Relaxed structures from a DFT study of the Si vacancy on Ni/Si-terminated MnP-type NiSi(010)

They can include metastable forms and reference structures, such as a clean host or a free molecule. Learned potentials proposed many of the starting structures, and made any amorphous part.

A slab (Ni48Si47), relaxed in r2SCAN with the first 48 atoms held:
95
Lattice="10.2218 5.5701 0 0 11.1402 0 0 0 23" pbc="T T F"
Ni 0.039 1.733 6.5
Si 3.469 3.249 6.5
Si 0.914 5.106 6.5
Si 6.025 5.106 6.5
Ni 2.595 6.622 6.5
Ni 7.706 6.622 6.5
Ni 0.039 7.303 6.5
Ni 5.15 7.303 6.5
Si 3.469 8.819 6.5
Si 8.58 8.819 6.5
Si 0.914 10.676 6.5
Si 6.025 10.676 6.5
Ni 2.595 12.192 6.5
Ni 7.706 12.193 6.5
Ni 5.15 12.873 6.5
Si 8.58 14.389 6.5
Si 1.642 2.321 8.172
Ni 5.072 3.837 8.172
Ni 2.516 4.518 8.172
Ni 7.627 4.518 8.172
Si 4.197 6.034 8.172
Si 9.308 6.034 8.172
Si 1.642 7.891 8.172
Si 6.753 7.891 8.172
Ni 5.072 9.407 8.172
Ni 10.183 9.407 8.172
Ni 2.516 10.088 8.172
Ni 7.627 10.088 8.172
Si 4.197 11.604 8.172
Si 9.308 11.604 8.172
Si 6.753 13.461 8.172
Ni 10.183 14.978 8.172
Ni 0.039 1.733 9.844
Si 3.469 3.249 9.844
Si 0.914 5.106 9.844
Si 6.025 5.106 9.844
Ni 2.595 6.622 9.844
Ni 7.706 6.622 9.844
Ni 0.039 7.303 9.844
Ni 5.15 7.303 9.844
Si 3.469 8.819 9.844
Si 8.58 8.819 9.844
Si 0.914 10.676 9.844
Si 6.025 10.676 9.844
Ni 2.595 12.192 9.844
Ni 7.706 12.193 9.844
Ni 5.15 12.873 9.844
Si 8.58 14.389 9.844
Si 1.678 2.347 11.506
Ni 5.071 3.832 11.509
Ni 2.51 4.53 11.527
Ni 7.622 4.504 11.524
Si 4.195 6.033 11.531
Si 9.299 6.02 11.496
Si 1.596 7.89 11.513
Si 6.724 7.905 11.482
Ni 5.058 9.422 11.493
Ni 10.179 9.422 11.48
Ni 2.51 10.069 11.51
Ni 7.611 10.092 11.458
Si 4.193 11.59 11.497
Si 9.31 11.599 11.534
Si 6.774 13.457 11.535
Ni 10.164 14.983 11.558
Ni 0.028 1.787 13.022
Si 5.971 5.161 13.14
Ni 2.542 6.603 13.07
Ni 7.7 6.644 13.095
Ni 5.2 7.276 13.121
Si 8.538 8.797 13.105
Si 0.942 10.826 13.13
Ni 2.69 12.235 13.123
Ni 5.197 12.854 13.111
Si 3.485 3.29 13.15
Si 3.48 8.704 13.151
Si 6.033 10.722 13.171
Ni 7.74 12.181 13.163
Si 0.981 4.976 13.267
Ni 0.003 7.235 13.273
Si 8.509 14.325 13.27
Ni 7.581 4.657 14.602
Ni 5.044 9.358 14.605
Ni 2.463 10.068 14.608
Ni 10.161 15.105 14.607
Si 1.64 7.997 14.685
Ni 10.073 9.297 14.721
Ni 7.555 10.01 14.668
Si 5.891 3.226 14.779
Si 9.28 6.155 14.812
Si 6.759 7.918 14.754
Si 4.227 11.41 14.831
Si 9.256 11.387 14.754
Ni 1.201 1.042 15.13
Ni 3.866 2.394 15.118
Si 1.86 3.179 15.259
